Relaxed structures from a DFT study of Hf(NEt2)4 adsorbed on hydroxylated α-Al2O3(0001), with 15.3 bridging OH per nm²

They can include metastable forms and reference structures, such as a clean host or a free molecule. Learned potentials proposed many of the starting structures, and made any amorphous part.

A slab (Al49C16H61HfN4O84), relaxed in r2SCAN+rVV10 with the first 35 atoms held:
215
Lattice="12.5758 0 0 -6.2879 10.891 0 0 0 31" pbc="T T F"
Al 0.001 0 5
Al 8.085 1.556 5
Al 3.594 3.112 5
Al -0.897 4.668 5
Al 7.187 6.224 5
Al 2.696 7.78 5
Al -1.796 9.335 5
O 11.002 0.59 5.137
O 1.299 1.069 5.137
O 3.871 1.453 5.137
O 6.511 2.146 5.137
O 9.383 2.625 5.137
O -0.621 3.009 5.137
O 2.019 3.702 5.137
O 4.892 4.181 5.137
O 7.464 4.565 5.137
O -2.472 5.258 5.137
O 0.401 5.737 5.137
O 2.972 6.121 5.137
O 5.612 6.814 5.137
O -4.091 7.293 5.137
O -1.519 7.677 5.137
O 1.121 8.369 5.137
O 3.994 8.848 5.137
O 6.565 9.233 5.137
O -3.37 9.925 5.137
O -0.498 10.404 5.137
O 2.074 10.789 5.137
Al 5.391 1.038 6.002
Al 0.899 2.594 6.002
Al 8.984 4.149 6.002
Al 4.492 5.705 6.002
Al 0.001 7.261 6.002
Al -4.49 8.817 6.002
Al 3.594 10.373 6.002
Al 2.697 0.518 6.283
Al 10.779 2.074 6.28
Al 6.288 3.631 6.282
Al 1.799 5.185 6.281
Al -2.694 6.743 6.281
Al 5.39 8.3 6.282
Al 0.897 9.855 6.281
O 4.278 0.063 7.279
O 6.79 0.559 7.279
O 9.593 0.932 7.279
O -0.215 1.62 7.28
O 2.301 2.113 7.279
O 5.106 2.489 7.279
O 7.864 3.184 7.28
O 10.381 3.668 7.273
O 0.617 4.042 7.279
O 3.378 4.733 7.282
O 5.89 5.232 7.28
O 8.699 5.603 7.277
O -1.107 6.282 7.282
O 1.401 6.777 7.283
O 4.204 7.157 7.282
O 6.969 7.851 7.283
O -3.089 8.337 7.276
O -0.281 8.707 7.279
O 2.475 9.402 7.28
O 4.991 9.895 7.279
O -4.774 10.268 7.281
Al -0.899 4.657 8.145
Al 0 -0.001 8.153
Al 8.081 1.562 8.158
Al 3.597 3.109 8.158
Al 7.188 6.231 8.152
Al 2.693 7.784 8.15
Al -1.793 9.331 8.153
Al 5.396 1.031 8.614
Al 0.905 2.585 8.606
Al 8.974 4.157 8.606
Al 4.493 5.709 8.61
Al 0.005 7.247 8.612
Al -4.488 8.825 8.615
Al 3.584 10.38 8.608
O 9.184 2.52 9.442
O 8.357 0.121 9.473
O 11.179 0.483 9.468
O 1.12 0.965 9.467
O 3.886 1.658 9.472
O 6.695 2.038 9.469
O -0.62 3.22 9.457
O 2.207 3.572 9.469
O 4.708 4.079 9.466
O 7.46 4.815 9.463
O -2.283 5.142 9.453
O 0.226 5.609 9.487
O 2.969 6.328 9.476
O 5.791 6.723 9.471
O 8.306 7.193 9.462
O -1.513 7.873 9.463
O 1.307 8.241 9.473
O 3.798 8.749 9.459
O 6.564 9.476 9.472
O -3.179 9.799 9.468
O -0.677 10.288 9.464
Al 2.713 0.5 10.417
Al 10.744 2.077 10.373
Al 6.304 3.663 10.376
Al 1.815 5.147 10.387
Al -2.685 6.719 10.39
Al 5.382 8.34 10.38
Al 0.91 9.866 10.386
Al 0.004 0.057 10.724
Al 8.076 1.593 10.741
Al 3.635 3.068 10.736
Al -0.912 4.64 10.71
Al 7.177 6.294 10.724
Al 2.689 7.755 10.717
Al -1.792 9.304 10.721
O 10.482 3.567 11.528
O 6.899 0.508 11.617
O 9.594 1.233 11.633
O -0.463 1.556 11.615
O 2.545 1.957 11.64
O 5.176 2.813 11.619
O 7.674 3.156 11.58
H 8.441 3.751 11.614
O 0.626 4.136 11.619
O 3.157 4.605 11.612
O 5.973 5.222 11.603
O 8.695 5.78 11.577
O -1.309 6.147 11.631
H -0.488 6.653 11.636
O 1.515 6.654 11.623
O 4.233 7.461 11.616
O 6.765 7.828 11.603
O -2.917 8.185 11.597
H 7.504 8.458 11.649
O -0.237 9 11.608
O 2.268 9.284 11.615
O 5.077 9.873 11.598
O -4.776 10.454 11.599
O -2.229 10.804 11.622
H 4.871 0.417 11.729
H 0.093 2.341 11.688
H 3.998 5.077 11.67
H 3.123 9.728 11.667
H 1.738 2.465 11.76
H 10.006 0.411 11.906
H 4.675 6.64 11.858
H 5.584 2.014 11.961
H 0.184 8.225 11.984
H 10.598 3.235 12.42
H 6.248 4.824 12.435
H 5.365 9.495 12.435
H 7.191 0.158 12.464
H 8.837 6.048 12.485
H 1.869 6.401 12.483
H -2.576 7.976 12.469
H -4.565 10.819 12.462
H 0.684 4.39 12.557
H -1.914 5.053 13.735
H 3.036 3.679 13.801
H -0.977 2.732 13.889
H -1.553 6.999 13.947
H -1.117 8.69 13.879
H 1.077 2.183 14.005
H 3.007 5.812 14.103
H 4.108 7.18 14.11
H 1.48 9.424 14.171
H 2.43 7.445 14.539
H 0.009 10.331 14.544
H 9.557 3.959 14.579
C -2.044 4.452 14.637
C 3.26 6.738 14.633
C -1.334 7.868 14.573
C 2.814 3.177 14.742
H -3.412 8.468 14.723
H 3.392 2.25 14.751
C 1.34 2.842 14.847
C -0.938 3.417 14.752
N 0.412 3.983 14.85
C 0.878 9.836 14.986
N -0.151 7.558 15.368
C -2.576 8.227 15.388
H -2.075 5.111 15.512
H 1.464 10.6 15.502
H -1.135 2.766 15.622
H 3.144 3.797 15.576
H 1.165 2.231 15.752
Hf 0.586 5.743 16.003
H -2.878 7.397 16.03
C 0.458 8.746 15.975
H -2.405 9.101 16.02
H 4.433 5.74 16.117
C 3.59 6.447 16.086
H 1.341 8.42 16.539
H 3.953 7.372 16.568
H -0.218 9.194 16.721
N 2.45 5.928 16.823
H 10.208 3.378 17.497
H 0.183 3.426 17.552
N -0.51 5.383 17.663
H 4.477 4.298 17.838
H -1.318 7.272 17.872
H 2.932 3.476 18.071
C -0.433 4.039 18.225
C 2.788 5.632 18.211
C -1.784 3.354 18.419
C 3.543 4.318 18.403
H -2.39 5.995 18.41
C -1.338 6.32 18.408
H 3.389 6.459 18.623
H 10.936 2.312 18.709
H 1.867 5.597 18.795
H 10.205 3.837 19.202
H 0.104 4.044 19.187
H 3.79 4.168 19.457
C -0.885 6.551 19.847
H 0.145 6.911 19.874
H -1.522 7.297 20.326
H -0.941 5.639 20.445

The free adsorbate (C16H40HfN4), relaxed in r2SCAN+rVV10:
61
C16H40HfN4
Hf -0.005 -0.076 -0.189
C -0.328 -0.24 3.862
C -0.195 0.635 2.62
N 0.789 0.164 1.653
C 2.154 0.052 2.139
C 2.748 1.37 2.629
H -0.494 -1.283 3.586
H 0.574 -0.195 4.474
H -1.164 0.094 4.48
H -1.172 0.683 2.11
H 0.012 1.671 2.929
H 2.222 -0.694 2.944
H 2.76 -0.331 1.314
H 2.696 2.129 1.846
H 2.224 1.753 3.506
H 3.795 1.234 2.906
C -1.212 -3.425 1.347
C -2.032 -2.18 1.013
N -1.522 -1.451 -0.138
C -1.988 -1.96 -1.421
C -3.439 -1.615 -1.748
H -1.636 -3.964 2.198
H -0.186 -3.141 1.594
H -1.175 -4.113 0.5
H -3.08 -2.464 0.855
H -2.035 -1.516 1.883
H -1.854 -3.052 -1.478
H -1.342 -1.555 -2.215
H -3.582 -0.533 -1.763
H -4.122 -2.031 -1.006
H -3.723 -2.018 -2.722
C 0.062 4.154 -1.021
C -0.425 3.03 -0.109
N -0.684 1.764 -0.78
C -1.654 1.828 -1.863
C -3.045 2.297 -1.445
H 0.96 3.856 -1.564
H -0.697 4.441 -1.751
H 0.298 5.04 -0.428
H -1.32 3.382 0.429
H 0.332 2.845 0.66
H -1.739 0.824 -2.301
H -1.29 2.466 -2.683
H -3.032 3.336 -1.112
H -3.744 2.227 -2.281
H -3.422 1.683 -0.624
C 2.541 1.347 -1.937
C 2.584 -0.163 -2.072
N 1.507 -0.821 -1.356
C 1.583 -2.277 -1.475
C 2.656 -2.922 -0.601
H 1.616 1.749 -2.352
H 3.386 1.804 -2.455
H 2.59 1.647 -0.885
H 2.546 -0.433 -3.141
H 3.558 -0.522 -1.708
H 1.751 -2.553 -2.528
H 0.615 -2.707 -1.196
H 2.672 -4.005 -0.746
H 2.453 -2.723 0.454
H 3.652 -2.542 -0.831
